Relaxed crystal structures

YPdGa (Pnma), relaxed in r2SCAN+rVV10:
{"group": "Pnma", "cell": {"a": 6.946, "b": 4.446, "c": 7.523}, "sites": [["Y", "4c", 0.0147, 0.25, 0.2011], ["Pd", "4c", 0.2889, 0.25, 0.9081], ["Ga", "4c", 0.1818, 0.25, 0.5794]]}

TiRuSi (Pnma), relaxed in r2SCAN+rVV10:
{"group": "Pnma", "cell": {"a": 6.1, "b": 3.963, "c": 7.112}, "sites": [["Ti", "4c", 0.0098, 0.25, 0.1918], ["Ru", "4c", 0.1632, 0.25, 0.5559], ["Si", "4c", 0.2769, 0.25, 0.8793]]}

CePtZn (Pnma), relaxed in r2SCAN+rVV10:
{"group": "Pnma", "cell": {"a": 6.964, "b": 4.345, "c": 8.006}, "sites": [["Ce", "4c", 0.0309, 0.25, 0.1934], ["Pt", "4c", 0.2646, 0.25, 0.8899], ["Zn", "4c", 0.1492, 0.25, 0.5679]]}

VNiAs (Pnma), relaxed in r2SCAN+rVV10:
{"group": "Pnma", "cell": {"a": 6.053, "b": 3.686, "c": 7.039}, "sites": [["V", "4c", 0.0274, 0.25, 0.1725], ["Ni", "4c", 0.1445, 0.25, 0.564], ["As", "4c", 0.2636, 0.25, 0.8757]]}

TaNiGe (Pnma), relaxed in r2SCAN+rVV10:
{"group": "Pnma", "cell": {"a": 6.239, "b": 3.74, "c": 7.126}, "sites": [["Ta", "4c", 0.0143, 0.25, 0.177], ["Ni", "4c", 0.1638, 0.25, 0.5738], ["Ge", "4c", 0.2857, 0.25, 0.8871]]}

MgNiGe (Pnma), relaxed in r2SCAN+rVV10:
{"group": "Pnma", "cell": {"a": 6.425, "b": 4.033, "c": 6.863}, "sites": [["Mg", "4c", 0.0029, 0.25, 0.1883], ["Ni", "4c", 0.3463, 0.25, 0.9445], ["Ge", "4c", 0.2098, 0.25, 0.6178]]}

TaRhGe (Pnma), relaxed in r2SCAN+rVV10:
{"group": "Pnma", "cell": {"a": 6.411, "b": 3.817, "c": 7.407}, "sites": [["Ta", "4c", 0.028, 0.25, 0.1779], ["Rh", "4c", 0.1436, 0.25, 0.563], ["Ge", "4c", 0.2598, 0.25, 0.8759]]}

YNiGa (Pnma), relaxed in r2SCAN+rVV10:
{"group": "Pnma", "cell": {"a": 6.864, "b": 4.276, "c": 7.199}, "sites": [["Y", "4c", 0.0162, 0.25, 0.1979], ["Ni", "4c", 0.2977, 0.25, 0.9098], ["Ga", "4c", 0.1807, 0.25, 0.5815]]}
